Relaxed structures from a DFT study of an adlayer of atomic I on Hf/N-terminated HfN(100)

They can include metastable forms and reference structures, such as a clean host or a free molecule. Learned potentials proposed many of the starting structures, and made any amorphous part.

A slab (Hf40I4N40), relaxed in rev-vdW-DF2 with the first 40 atoms held:
84
Lattice="10.1277 0 0 0 10.1277 0 0 0 22.5" pbc="T T F"
N 0.01 0 6
Hf 5.074 0 6
N 3.048 1.013 6
Hf 8.112 1.013 6
Hf 1.023 2.026 6
N 6.087 2.026 6
Hf 4.061 3.038 6
N 9.125 3.038 6
N 2.035 4.051 6
Hf 7.099 4.051 6
Hf 0.01 5.064 6
N 5.074 5.064 6
Hf 3.048 6.077 6
N 8.112 6.077 6
N 1.023 7.089 6
Hf 6.087 7.089 6
N 4.061 8.102 6
Hf 9.125 8.102 6
Hf 2.035 9.115 6
N 7.099 9.115 6
Hf 0.01 0 8.265
N 5.074 0 8.265
Hf 3.048 1.013 8.265
N 8.112 1.013 8.265
N 1.023 2.026 8.265
Hf 6.087 2.026 8.265
N 4.061 3.038 8.265
Hf 9.125 3.038 8.265
Hf 2.035 4.051 8.265
N 7.099 4.051 8.265
N 0.01 5.064 8.265
Hf 5.074 5.064 8.265
N 3.048 6.077 8.265
Hf 8.112 6.077 8.265
Hf 1.023 7.089 8.265
N 6.087 7.089 8.265
Hf 4.061 8.102 8.265
N 9.125 8.102 8.265
N 2.035 9.115 8.265
Hf 7.099 9.115 8.265
Hf 8.108 1.016 10.515
Hf 1.012 2.002 10.513
Hf 4.084 3.027 10.513
Hf 7.099 4.051 10.516
Hf 10.115 5.075 10.513
Hf 3.06 6.1 10.513
Hf 6.091 7.087 10.515
Hf 9.128 8.107 10.515
Hf 2.036 9.115 10.516
Hf 5.071 10.123 10.515
N 3.049 1.012 10.58
N 6.089 2.022 10.604
N 9.125 3.038 10.58
N 2.036 4.051 10.586
N 5.075 5.064 10.58
N 8.11 6.08 10.604
N 1.023 7.09 10.58
N 4.065 8.105 10.604
N 7.099 9.115 10.596
N 0.007 10.125 10.604
Hf 3.048 1.011 12.734
Hf 9.124 3.039 12.734
Hf 2.036 4.051 12.704
Hf 5.075 5.064 12.733
Hf 1.023 7.091 12.734
Hf 7.1 9.115 12.746
N 8.108 1.013 12.759
N 1.032 2.041 12.784
N 4.046 3.047 12.785
N 7.1 4.051 12.755
N 0.026 5.055 12.782
N 3.04 6.062 12.784
N 6.092 7.089 12.759
N 9.126 8.107 12.759
N 2.036 9.115 12.755
N 5.074 10.123 12.759
Hf 0.011 0.006 12.919
Hf 6.081 2.027 12.919
Hf 8.118 6.076 12.918
Hf 4.06 8.097 12.919
I 0.035 0.08 15.706
I 6.009 2.045 15.706
I 8.201 6.052 15.705
I 4.045 8.019 15.706

A slab (Hf40I4N40), relaxed in rev-vdW-DF2 with the first 40 atoms held:
84
Lattice="10.1277 0 0 0 10.1277 0 0 0 22.5" pbc="T T F"
N 0.01 0 6
Hf 5.074 0 6
N 3.048 1.013 6
Hf 8.112 1.013 6
Hf 1.023 2.026 6
N 6.087 2.026 6
Hf 4.061 3.038 6
N 9.125 3.038 6
N 2.035 4.051 6
Hf 7.099 4.051 6
Hf 0.01 5.064 6
N 5.074 5.064 6
Hf 3.048 6.077 6
N 8.112 6.077 6
N 1.023 7.089 6
Hf 6.087 7.089 6
N 4.061 8.102 6
Hf 9.125 8.102 6
Hf 2.035 9.115 6
N 7.099 9.115 6
Hf 0.01 0 8.265
N 5.074 0 8.265
Hf 3.048 1.013 8.265
N 8.112 1.013 8.265
N 1.023 2.026 8.265
Hf 6.087 2.026 8.265
N 4.061 3.038 8.265
Hf 9.125 3.038 8.265
Hf 2.035 4.051 8.265
N 7.099 4.051 8.265
N 0.01 5.064 8.265
Hf 5.074 5.064 8.265
N 3.048 6.077 8.265
Hf 8.112 6.077 8.265
Hf 1.023 7.089 8.265
N 6.087 7.089 8.265
Hf 4.061 8.102 8.265
N 9.125 8.102 8.265
N 2.035 9.115 8.265
Hf 7.099 9.115 8.265
Hf 5.096 0.005 10.51
Hf 8.112 1.013 10.547
Hf 1 2.021 10.511
Hf 4.056 3.061 10.511
Hf 7.105 4.029 10.511
Hf 0.032 5.069 10.511
Hf 3.048 6.076 10.547
Hf 6.064 7.084 10.511
Hf 9.12 8.124 10.51
Hf 2.041 9.092 10.511
N 3.049 1.013 10.586
N 6.081 2.032 10.61
N 9.13 3.044 10.609
N 2.03 4.046 10.61
N 5.079 5.058 10.61
N 8.112 6.076 10.586
N 1.018 7.095 10.61
N 4.066 8.107 10.61
N 7.093 9.109 10.61
N 0.016 10.122 10.61
N 5.059 0.06 12.718
Hf 3.048 1.012 12.711
N 1.038 1.966 12.718
N 4.002 3.023 12.718
N 7.159 4.066 12.718
N 10.123 5.123 12.718
Hf 8.112 6.076 12.711
N 6.101 7.03 12.718
N 9.065 8.088 12.718
N 2.095 9.13 12.717
Hf 6.091 2.058 12.843
Hf 9.158 3.034 12.843
Hf 2.003 4.056 12.843
Hf 5.07 5.032 12.844
Hf 1.027 7.122 12.844
Hf 4.094 8.097 12.843
Hf 7.067 9.119 12.843
Hf 0.005 10.096 12.843
N 8.112 1.013 12.886
N 3.049 6.077 12.886
I 0.514 3.544 15.489
I 5.578 3.544 15.489
I 0.517 8.612 15.489
I 5.58 8.61 15.489

A slab (Hf40I4N40), relaxed in rev-vdW-DF2 with the first 40 atoms held:
84
Lattice="10.1277 0 0 0 10.1277 0 0 0 22.5" pbc="T T F"
N 0.01 0 6
Hf 5.074 0 6
N 3.048 1.013 6
Hf 8.112 1.013 6
Hf 1.023 2.026 6
N 6.087 2.026 6
Hf 4.061 3.038 6
N 9.125 3.038 6
N 2.035 4.051 6
Hf 7.099 4.051 6
Hf 0.01 5.064 6
N 5.074 5.064 6
Hf 3.048 6.077 6
N 8.112 6.077 6
N 1.023 7.089 6
Hf 6.087 7.089 6
N 4.061 8.102 6
Hf 9.125 8.102 6
Hf 2.035 9.115 6
N 7.099 9.115 6
Hf 0.01 0 8.265
N 5.074 0 8.265
Hf 3.048 1.013 8.265
N 8.112 1.013 8.265
N 1.023 2.026 8.265
Hf 6.087 2.026 8.265
N 4.061 3.038 8.265
Hf 9.125 3.038 8.265
Hf 2.035 4.051 8.265
N 7.099 4.051 8.265
N 0.01 5.064 8.265
Hf 5.074 5.064 8.265
N 3.048 6.077 8.265
Hf 8.112 6.077 8.265
Hf 1.023 7.089 8.265
N 6.087 7.089 8.265
Hf 4.061 8.102 8.265
N 9.125 8.102 8.265
N 2.035 9.115 8.265
Hf 7.099 9.115 8.265
Hf 5.077 0.03 10.52
Hf 8.111 1.01 10.523
Hf 1.036 2.037 10.514
Hf 4.058 3.023 10.526
Hf 7.092 4.047 10.517
Hf 0 5.067 10.511
Hf 3.041 6.049 10.503
Hf 6.114 7.08 10.512
Hf 9.123 8.099 10.524
Hf 2.023 9.128 10.499
N 0.011 0.006 10.613
N 3.044 1.009 10.614
N 6.09 2.029 10.61
N 9.124 3.037 10.593
N 2.033 4.051 10.603
N 5.072 5.06 10.587
N 8.115 6.072 10.602
N 1.026 7.088 10.582
N 4.066 8.101 10.584
N 7.097 9.117 10.578
N 1.009 2.074 12.728
Hf 9.119 3.041 12.739
Hf 5.074 5.062 12.738
N 10.121 5.063 12.749
N 3.067 6.099 12.745
Hf 1.027 7.078 12.736
Hf 4.064 8.101 12.702
N 2.059 9.059 12.694
Hf 7.108 9.117 12.735
Hf 3.016 0.998 12.838
N 8.136 1.004 12.79
N 4.052 3.03 12.783
N 7.095 4.049 12.76
N 6.069 7.096 12.777
N 9.142 8.116 12.796
Hf 0.033 10.127 12.849
N 5.059 10.11 12.798
Hf 6.078 2.014 12.924
Hf 2.036 4.061 12.907
Hf 8.105 6.083 12.914
I 1.402 0.317 15.489
I 6.188 1.952 15.716
I 2.071 4.544 15.671
I 7.989 6.159 15.707

A slab (Hf40I4N40), relaxed in rev-vdW-DF2 with the first 40 atoms held:
84
Lattice="10.1277 0 0 0 10.1277 0 0 0 22.5" pbc="T T F"
N 0.01 0 6
Hf 5.074 0 6
N 3.048 1.013 6
Hf 8.112 1.013 6
Hf 1.023 2.026 6
N 6.087 2.026 6
Hf 4.061 3.038 6
N 9.125 3.038 6
N 2.035 4.051 6
Hf 7.099 4.051 6
Hf 0.01 5.064 6
N 5.074 5.064 6
Hf 3.048 6.077 6
N 8.112 6.077 6
N 1.023 7.089 6
Hf 6.087 7.089 6
N 4.061 8.102 6
Hf 9.125 8.102 6
Hf 2.035 9.115 6
N 7.099 9.115 6
Hf 0.01 0 8.265
N 5.074 0 8.265
Hf 3.048 1.013 8.265
N 8.112 1.013 8.265
N 1.023 2.026 8.265
Hf 6.087 2.026 8.265
N 4.061 3.038 8.265
Hf 9.125 3.038 8.265
Hf 2.035 4.051 8.265
N 7.099 4.051 8.265
N 0.01 5.064 8.265
Hf 5.074 5.064 8.265
N 3.048 6.077 8.265
Hf 8.112 6.077 8.265
Hf 1.023 7.089 8.265
N 6.087 7.089 8.265
Hf 4.061 8.102 8.265
N 9.125 8.102 8.265
N 2.035 9.115 8.265
Hf 7.099 9.115 8.265
Hf 8.106 1.009 10.508
Hf 1.035 2.007 10.494
Hf 4.086 3.029 10.54
Hf 7.075 4.06 10.54
Hf 10.125 5.082 10.494
Hf 3.055 6.081 10.508
Hf 6.1 7.091 10.527
Hf 9.122 8.117 10.52
Hf 2.038 9.1 10.52
Hf 5.06 10.126 10.527
N 0.016 0.002 10.606
N 3.046 1.006 10.608
N 6.092 2.017 10.61
N 9.123 3.04 10.575
N 2.037 4.049 10.575
N 5.069 5.072 10.61
N 8.115 6.084 10.608
N 1.017 7.087 10.606
N 4.069 8.093 10.62
N 7.092 9.124 10.62
N 8.174 1.033 12.71
N 1.005 2.076 12.689
Hf 9.118 3.047 12.705
Hf 2.042 4.043 12.705
N 0.028 5.014 12.689
N 2.987 6.056 12.71
N 6.144 7.122 12.741
N 9.114 8.171 12.741
N 2.047 9.047 12.741
N 5.016 10.095 12.741
Hf 0.043 0.018 12.83
Hf 3.031 0.994 12.843
Hf 8.129 6.096 12.842
Hf 0.99 7.072 12.83
Hf 4.061 8.057 12.846
Hf 7.099 9.16 12.846
Hf 6.081 2.017 12.853
N 4.054 3.032 12.869
N 7.107 4.058 12.869
Hf 5.08 5.072 12.853
I 1.548 0.608 15.483
I 6.619 0.618 15.493
I 4.542 6.471 15.493
I 9.614 6.482 15.483

A slab (Hf40I5N40), relaxed in rev-vdW-DF2 with the first 40 atoms held:
85
Lattice="10.1277 0 0 0 10.1277 0 0 0 22.5" pbc="T T F"
N 0.01 0 6
Hf 5.074 0 6
N 3.048 1.013 6
Hf 8.112 1.013 6
Hf 1.023 2.026 6
N 6.087 2.026 6
Hf 4.061 3.038 6
N 9.125 3.038 6
N 2.035 4.051 6
Hf 7.099 4.051 6
Hf 0.01 5.064 6
N 5.074 5.064 6
Hf 3.048 6.077 6
N 8.112 6.077 6
N 1.023 7.089 6
Hf 6.087 7.089 6
N 4.061 8.102 6
Hf 9.125 8.102 6
Hf 2.035 9.115 6
N 7.099 9.115 6
Hf 0.01 0 8.265
N 5.074 0 8.265
Hf 3.048 1.013 8.265
N 8.112 1.013 8.265
N 1.023 2.026 8.265
Hf 6.087 2.026 8.265
N 4.061 3.038 8.265
Hf 9.125 3.038 8.265
Hf 2.035 4.051 8.265
N 7.099 4.051 8.265
N 0.01 5.064 8.265
Hf 5.074 5.064 8.265
N 3.048 6.077 8.265
Hf 8.112 6.077 8.265
Hf 1.023 7.089 8.265
N 6.087 7.089 8.265
Hf 4.061 8.102 8.265
N 9.125 8.102 8.265
N 2.035 9.115 8.265
Hf 7.099 9.115 8.265
Hf 5.074 0 10.508
Hf 8.112 1.013 10.508
Hf 1.023 2.026 10.508
Hf 4.061 3.038 10.508
Hf 7.099 4.051 10.508
Hf 0.01 5.064 10.508
Hf 3.048 6.077 10.508
Hf 6.087 7.089 10.508
Hf 9.125 8.102 10.508
Hf 2.035 9.115 10.508
N 0.01 0 10.608
N 3.048 1.013 10.594
N 6.087 2.026 10.608
N 9.125 3.038 10.594
N 2.035 4.051 10.608
N 5.074 5.064 10.594
N 8.112 6.077 10.608
N 1.022 7.089 10.594
N 4.061 8.102 10.608
N 7.099 9.115 10.594
N 5.073 0 12.748
Hf 3.048 1.013 12.741
N 8.112 1.013 12.747
N 1.022 2.025 12.747
N 4.061 3.038 12.747
Hf 9.125 3.038 12.742
N 7.099 4.051 12.747
N 0.01 5.064 12.747
Hf 5.074 5.064 12.742
N 3.048 6.076 12.747
Hf 1.022 7.09 12.741
N 6.087 7.09 12.748
N 9.125 8.102 12.748
N 2.035 9.115 12.747
Hf 7.099 9.115 12.741
Hf 0.009 0 12.921
Hf 6.086 2.026 12.922
Hf 2.035 4.051 12.922
Hf 8.111 6.077 12.922
Hf 4.061 8.102 12.922
I 0.016 0 15.692
I 6.092 2.025 15.692
I 2.041 4.049 15.692
I 8.118 6.076 15.692
I 4.065 8.101 15.692

A slab (Hf40I5N40), relaxed in rev-vdW-DF2 with the first 40 atoms held:
85
Lattice="10.1277 0 0 0 10.1277 0 0 0 22.5" pbc="T T F"
N 0.01 0 6
Hf 5.074 0 6
N 3.048 1.013 6
Hf 8.112 1.013 6
Hf 1.023 2.026 6
N 6.087 2.026 6
Hf 4.061 3.038 6
N 9.125 3.038 6
N 2.035 4.051 6
Hf 7.099 4.051 6
Hf 0.01 5.064 6
N 5.074 5.064 6
Hf 3.048 6.077 6
N 8.112 6.077 6
N 1.023 7.089 6
Hf 6.087 7.089 6
N 4.061 8.102 6
Hf 9.125 8.102 6
Hf 2.035 9.115 6
N 7.099 9.115 6
Hf 0.01 0 8.265
N 5.074 0 8.265
Hf 3.048 1.013 8.265
N 8.112 1.013 8.265
N 1.023 2.026 8.265
Hf 6.087 2.026 8.265
N 4.061 3.038 8.265
Hf 9.125 3.038 8.265
Hf 2.035 4.051 8.265
N 7.099 4.051 8.265
N 0.01 5.064 8.265
Hf 5.074 5.064 8.265
N 3.048 6.077 8.265
Hf 8.112 6.077 8.265
Hf 1.023 7.089 8.265
N 6.087 7.089 8.265
Hf 4.061 8.102 8.265
N 9.125 8.102 8.265
N 2.035 9.115 8.265
Hf 7.099 9.115 8.265
Hf 5.062 0.024 10.489
Hf 8.136 1.024 10.489
Hf 1.036 2.032 10.534
Hf 4.055 3.051 10.534
Hf 7.099 4.051 10.508
Hf 0.016 5.051 10.534
Hf 3.035 6.07 10.534
Hf 6.063 7.078 10.489
Hf 9.137 8.078 10.489
Hf 2.036 9.115 10.508
N 3.05 1.018 10.631
N 6.093 2.032 10.617
N 9.13 3.037 10.631
N 2.036 4.051 10.627
N 5.069 5.065 10.631
N 8.106 6.07 10.617
N 1.022 7.084 10.631
N 4.055 8.109 10.617
N 7.099 9.115 10.57
N 0.016 10.121 10.617
N 5.144 0.033 12.665
N 8.146 0.942 12.665
N 7.099 4.051 12.686
N 6.053 7.16 12.665
N 9.054 8.069 12.665
N 2.035 9.115 12.686
Hf 7.099 9.115 12.69
N 1.018 1.993 12.82
Hf 6.12 2.035 12.843
N 4.094 3.033 12.82
N 10.105 5.069 12.821
N 3.053 6.109 12.82
Hf 8.079 6.067 12.843
Hf 4.051 8.135 12.843
Hf 0.02 10.094 12.843
Hf 3.074 0.994 12.858
Hf 9.106 3.013 12.858
Hf 2.035 4.051 12.941
Hf 5.093 5.089 12.859
Hf 0.998 7.108 12.858
I 7.666 2.222 15.461
I 6.531 5.88 15.461
I 0.206 8.548 15.461
I 3.865 9.681 15.461
I 2.037 4.051 15.737

A slab (Hf40I5N40), relaxed in rev-vdW-DF2 with the first 40 atoms held:
85
Lattice="10.1277 0 0 0 10.1277 0 0 0 22.5" pbc="T T F"
N 0.01 0 6
Hf 5.074 0 6
N 3.048 1.013 6
Hf 8.112 1.013 6
Hf 1.023 2.026 6
N 6.087 2.026 6
Hf 4.061 3.038 6
N 9.125 3.038 6
N 2.035 4.051 6
Hf 7.099 4.051 6
Hf 0.01 5.064 6
N 5.074 5.064 6
Hf 3.048 6.077 6
N 8.112 6.077 6
N 1.023 7.089 6
Hf 6.087 7.089 6
N 4.061 8.102 6
Hf 9.125 8.102 6
Hf 2.035 9.115 6
N 7.099 9.115 6
Hf 0.01 0 8.265
N 5.074 0 8.265
Hf 3.048 1.013 8.265
N 8.112 1.013 8.265
N 1.023 2.026 8.265
Hf 6.087 2.026 8.265
N 4.061 3.038 8.265
Hf 9.125 3.038 8.265
Hf 2.035 4.051 8.265
N 7.099 4.051 8.265
N 0.01 5.064 8.265
Hf 5.074 5.064 8.265
N 3.048 6.077 8.265
Hf 8.112 6.077 8.265
Hf 1.023 7.089 8.265
N 6.087 7.089 8.265
Hf 4.061 8.102 8.265
N 9.125 8.102 8.265
N 2.035 9.115 8.265
Hf 7.099 9.115 8.265
Hf 8.109 1.021 10.514
Hf 1.026 2.017 10.514
Hf 4.058 3.046 10.514
Hf 7.103 4.043 10.515
Hf 0.007 5.072 10.514
Hf 3.052 6.068 10.514
Hf 6.083 7.098 10.514
Hf 9.128 8.094 10.514
Hf 2.032 9.123 10.515
Hf 5.077 10.119 10.514
N 3.061 1.017 10.618
N 6.074 2.022 10.618
N 9.137 3.043 10.618
N 2.023 4.047 10.618
N 5.087 5.068 10.618
N 8.1 6.072 10.618
N 1.035 7.093 10.618
N 4.048 8.098 10.618
N 7.112 9.119 10.618
N 10.125 10.123 10.618
N 8.091 1.079 12.722
N 1.044 1.96 12.722
N 4.04 3.105 12.721
N 7.12 3.985 12.722
N 10.116 5.13 12.722
N 3.07 6.011 12.722
N 6.065 7.156 12.721
N 9.146 8.036 12.722
N 2.014 9.181 12.722
N 5.095 10.062 12.722
Hf 3.062 1.018 12.845
Hf 6.074 2.021 12.845
Hf 9.139 3.042 12.845
Hf 2.021 4.047 12.845
Hf 5.087 5.068 12.845
Hf 8.099 6.072 12.845
Hf 1.037 7.095 12.845
Hf 4.048 8.098 12.846
Hf 7.113 9.12 12.845
Hf 10.124 10.123 12.845
I 4.569 1.517 15.461
I 0.519 3.542 15.461
I 6.594 5.569 15.461
I 2.543 7.596 15.461
I 8.62 9.62 15.461

A slab (Hf40I5N40), relaxed in rev-vdW-DF2 with the first 40 atoms held:
85
Lattice="10.1277 0 0 0 10.1277 0 0 0 22.5" pbc="T T F"
N 0.01 0 6
Hf 5.074 0 6
N 3.048 1.013 6
Hf 8.112 1.013 6
Hf 1.023 2.026 6
N 6.087 2.026 6
Hf 4.061 3.038 6
N 9.125 3.038 6
N 2.035 4.051 6
Hf 7.099 4.051 6
Hf 0.01 5.064 6
N 5.074 5.064 6
Hf 3.048 6.077 6
N 8.112 6.077 6
N 1.023 7.089 6
Hf 6.087 7.089 6
N 4.061 8.102 6
Hf 9.125 8.102 6
Hf 2.035 9.115 6
N 7.099 9.115 6
Hf 0.01 0 8.265
N 5.074 0 8.265
Hf 3.048 1.013 8.265
N 8.112 1.013 8.265
N 1.023 2.026 8.265
Hf 6.087 2.026 8.265
N 4.061 3.038 8.265
Hf 9.125 3.038 8.265
Hf 2.035 4.051 8.265
N 7.099 4.051 8.265
N 0.01 5.064 8.265
Hf 5.074 5.064 8.265
N 3.048 6.077 8.265
Hf 8.112 6.077 8.265
Hf 1.023 7.089 8.265
N 6.087 7.089 8.265
Hf 4.061 8.102 8.265
N 9.125 8.102 8.265
N 2.035 9.115 8.265
Hf 7.099 9.115 8.265
Hf 5.063 0.024 10.489
Hf 8.136 1.024 10.489
Hf 1.036 2.032 10.535
Hf 4.055 3.051 10.535
Hf 7.1 4.051 10.508
Hf 0.016 5.051 10.535
Hf 3.035 6.071 10.535
Hf 6.063 7.078 10.489
Hf 9.136 8.078 10.489
Hf 2.036 9.115 10.508
N 3.05 1.018 10.631
N 6.093 2.032 10.617
N 9.13 3.037 10.631
N 2.036 4.051 10.628
N 5.069 5.065 10.631
N 8.105 6.07 10.617
N 1.022 7.084 10.631
N 4.055 8.109 10.617
N 7.099 9.115 10.57
N 0.016 10.121 10.617
N 5.145 0.034 12.665
N 8.146 0.942 12.665
N 7.099 4.051 12.686
N 6.053 7.16 12.665
N 9.055 8.068 12.665
N 2.036 9.115 12.686
Hf 7.099 9.115 12.692
N 1.018 1.993 12.82
Hf 6.119 2.035 12.844
N 4.094 3.034 12.82
N 10.105 5.069 12.82
N 3.053 6.109 12.82
Hf 8.08 6.067 12.844
Hf 4.051 8.135 12.844
Hf 0.02 10.095 12.844
Hf 3.074 0.993 12.857
Hf 9.106 3.013 12.857
Hf 2.036 4.051 12.943
Hf 5.093 5.09 12.857
Hf 0.997 7.109 12.857
I 7.651 2.218 15.461
I 6.549 5.885 15.461
I 0.201 8.567 15.461
I 3.87 9.665 15.461
I 2.034 4.052 15.737

A slab (Hf40I6N40), relaxed in rev-vdW-DF2 with the first 40 atoms held:
86
Lattice="10.1277 0 0 0 10.1277 0 0 0 22.5" pbc="T T F"
N 0.01 0 6
Hf 5.074 0 6
N 3.048 1.013 6
Hf 8.112 1.013 6
Hf 1.023 2.026 6
N 6.087 2.026 6
Hf 4.061 3.038 6
N 9.125 3.038 6
N 2.035 4.051 6
Hf 7.099 4.051 6
Hf 0.01 5.064 6
N 5.074 5.064 6
Hf 3.048 6.077 6
N 8.112 6.077 6
N 1.023 7.089 6
Hf 6.087 7.089 6
N 4.061 8.102 6
Hf 9.125 8.102 6
Hf 2.035 9.115 6
N 7.099 9.115 6
Hf 0.01 0 8.265
N 5.074 0 8.265
Hf 3.048 1.013 8.265
N 8.112 1.013 8.265
N 1.023 2.026 8.265
Hf 6.087 2.026 8.265
N 4.061 3.038 8.265
Hf 9.125 3.038 8.265
Hf 2.035 4.051 8.265
N 7.099 4.051 8.265
N 0.01 5.064 8.265
Hf 5.074 5.064 8.265
N 3.048 6.077 8.265
Hf 8.112 6.077 8.265
Hf 1.023 7.089 8.265
N 6.087 7.089 8.265
Hf 4.061 8.102 8.265
N 9.125 8.102 8.265
N 2.035 9.115 8.265
Hf 7.099 9.115 8.265
Hf 8.112 1.013 10.518
Hf 1.008 2.042 10.505
Hf 4.06 3.025 10.492
Hf 7.109 4.055 10.515
Hf 10.119 5.067 10.514
Hf 3.048 6.077 10.483
Hf 6.105 7.086 10.514
Hf 9.115 8.098 10.515
Hf 2.037 9.129 10.492
Hf 5.089 10.112 10.505
N 0.009 0.006 10.619
N 3.048 1.013 10.634
N 6.088 2.02 10.619
N 9.12 3.043 10.623
N 2.033 4.055 10.601
N 5.071 5.059 10.609
N 1.025 7.094 10.609
N 4.063 8.099 10.601
N 7.105 9.111 10.623
N 8.112 6.077 10.677
N 1.026 2.064 12.727
N 4.059 3.03 12.7
N 7.043 4.049 12.721
N 0.045 5.104 12.72
Hf 5.054 5.052 12.744
N 3.048 6.077 12.687
N 6.052 7.05 12.72
Hf 1.042 7.101 12.744
N 9.182 8.104 12.722
N 2.037 9.124 12.7
N 5.071 10.089 12.728
Hf 3.048 1.013 12.792
N 8.112 1.013 12.79
Hf 0.026 0.017 12.91
Hf 6.071 2.009 12.91
Hf 9.115 3.057 12.862
Hf 2.042 4.056 12.892
Hf 4.054 8.097 12.892
Hf 7.109 9.097 12.862
Hf 8.112 6.077 13.097
I 8.678 4.267 15.494
I 7.546 7.888 15.494
I 0.518 0.325 15.637
I 5.579 1.701 15.638
I 2.516 4.178 15.622
I 3.58 7.975 15.622

A slab (Hf40I6N40), relaxed in rev-vdW-DF2 with the first 40 atoms held:
86
Lattice="10.1277 0 0 0 10.1277 0 0 0 22.5" pbc="T T F"
N 0.01 0 6
Hf 5.074 0 6
N 3.048 1.013 6
Hf 8.112 1.013 6
Hf 1.023 2.026 6
N 6.087 2.026 6
Hf 4.061 3.038 6
N 9.125 3.038 6
N 2.035 4.051 6
Hf 7.099 4.051 6
Hf 0.01 5.064 6
N 5.074 5.064 6
Hf 3.048 6.077 6
N 8.112 6.077 6
N 1.023 7.089 6
Hf 6.087 7.089 6
N 4.061 8.102 6
Hf 9.125 8.102 6
Hf 2.035 9.115 6
N 7.099 9.115 6
Hf 0.01 0 8.265
N 5.074 0 8.265
Hf 3.048 1.013 8.265
N 8.112 1.013 8.265
N 1.023 2.026 8.265
Hf 6.087 2.026 8.265
N 4.061 3.038 8.265
Hf 9.125 3.038 8.265
Hf 2.035 4.051 8.265
N 7.099 4.051 8.265
N 0.01 5.064 8.265
Hf 5.074 5.064 8.265
N 3.048 6.077 8.265
Hf 8.112 6.077 8.265
Hf 1.023 7.089 8.265
N 6.087 7.089 8.265
Hf 4.061 8.102 8.265
N 9.125 8.102 8.265
N 2.035 9.115 8.265
Hf 7.099 9.115 8.265
Hf 8.109 0.994 10.514
Hf 1.007 2.011 10.505
Hf 4.047 3.04 10.492
Hf 7.099 4.051 10.484
Hf 0.024 5.062 10.492
Hf 3.065 6.091 10.505
Hf 6.09 7.108 10.514
Hf 9.121 8.113 10.516
Hf 2.035 9.115 10.518
Hf 5.078 10.117 10.516
N 3.042 1.012 10.619
N 6.081 2.028 10.61
N 9.121 3.036 10.601
N 2.036 4.051 10.635
N 5.078 5.066 10.601
N 8.117 6.074 10.61
N 1.029 7.09 10.619
N 4.066 8.107 10.623
N 0.005 10.123 10.623
N 7.099 9.115 10.676
N 5.072 0.057 12.722
N 8.072 1.048 12.72
N 0.985 2.03 12.727
Hf 6.075 2.045 12.745
N 4.051 3.039 12.699
N 7.099 4.051 12.688
N 0.02 5.063 12.699
N 3.087 6.073 12.727
Hf 8.124 6.057 12.745
N 6.126 7.054 12.72
N 9.128 8.046 12.723
Hf 2.036 4.051 12.791
N 2.035 9.115 12.79
Hf 3.032 1.028 12.911
Hf 9.119 3.046 12.893
Hf 5.079 5.057 12.893
Hf 1.039 7.074 12.911
Hf 4.08 8.112 12.861
Hf 10.12 10.118 12.861
Hf 7.1 9.115 13.095
I 5.293 8.542 15.495
I 8.905 9.687 15.495
I 2.721 1.512 15.639
I 9.001 3.529 15.62
I 5.199 4.572 15.62
I 1.35 6.588 15.638

A slab (Hf40I6N40), relaxed in rev-vdW-DF2 with the first 40 atoms held:
86
Lattice="10.1277 0 0 0 10.1277 0 0 0 22.5" pbc="T T F"
N 0.01 0 6
Hf 5.074 0 6
N 3.048 1.013 6
Hf 8.112 1.013 6
Hf 1.023 2.026 6
N 6.087 2.026 6
Hf 4.061 3.038 6
N 9.125 3.038 6
N 2.035 4.051 6
Hf 7.099 4.051 6
Hf 0.01 5.064 6
N 5.074 5.064 6
Hf 3.048 6.077 6
N 8.112 6.077 6
N 1.023 7.089 6
Hf 6.087 7.089 6
N 4.061 8.102 6
Hf 9.125 8.102 6
Hf 2.035 9.115 6
N 7.099 9.115 6
Hf 0.01 0 8.265
N 5.074 0 8.265
Hf 3.048 1.013 8.265
N 8.112 1.013 8.265
N 1.023 2.026 8.265
Hf 6.087 2.026 8.265
N 4.061 3.038 8.265
Hf 9.125 3.038 8.265
Hf 2.035 4.051 8.265
N 7.099 4.051 8.265
N 0.01 5.064 8.265
Hf 5.074 5.064 8.265
N 3.048 6.077 8.265
Hf 8.112 6.077 8.265
Hf 1.023 7.089 8.265
N 6.087 7.089 8.265
Hf 4.061 8.102 8.265
N 9.125 8.102 8.265
N 2.035 9.115 8.265
Hf 7.099 9.115 8.265
Hf 8.103 1.008 10.52
Hf 1.012 2.035 10.506
Hf 4.051 3.018 10.497
Hf 7.098 4.042 10.502
Hf 0.009 5.061 10.494
Hf 3.058 6.075 10.483
Hf 6.099 7.108 10.509
Hf 9.113 8.115 10.507
Hf 2.047 9.127 10.499
Hf 5.087 10.118 10.518
N 0.011 0.004 10.642
N 6.083 2.018 10.618
N 9.118 3.042 10.639
N 2.036 4.052 10.587
N 5.074 5.062 10.619
N 8.114 6.076 10.645
N 1.026 7.094 10.61
N 4.068 8.1 10.608
N 7.102 9.118 10.619
N 3.045 1.012 10.656
N 1.006 2.081 12.702
N 4.037 3.035 12.704
N 7.052 4.033 12.693
N 0.053 5.084 12.686
N 3.054 6.07 12.688
Hf 1.047 7.089 12.74
N 9.171 8.087 12.747
N 2.051 9.094 12.694
N 8.118 1.037 12.79
Hf 9.111 3.08 12.839
Hf 5.069 5.05 12.754
N 6.091 7.063 12.759
N 5.063 10.11 12.764
Hf 0.01 0.011 12.902
Hf 3.016 1.004 12.854
Hf 6.062 2.023 12.916
Hf 2.041 4.061 12.885
Hf 8.118 6.082 12.901
Hf 4.061 8.089 12.909
Hf 7.116 9.104 12.924
I 1.059 0.434 15.519
I 8.508 4.835 15.481
I 5.601 2.172 15.648
I 2.236 4.223 15.629
I 3.743 7.795 15.641
I 7.521 8.817 15.658
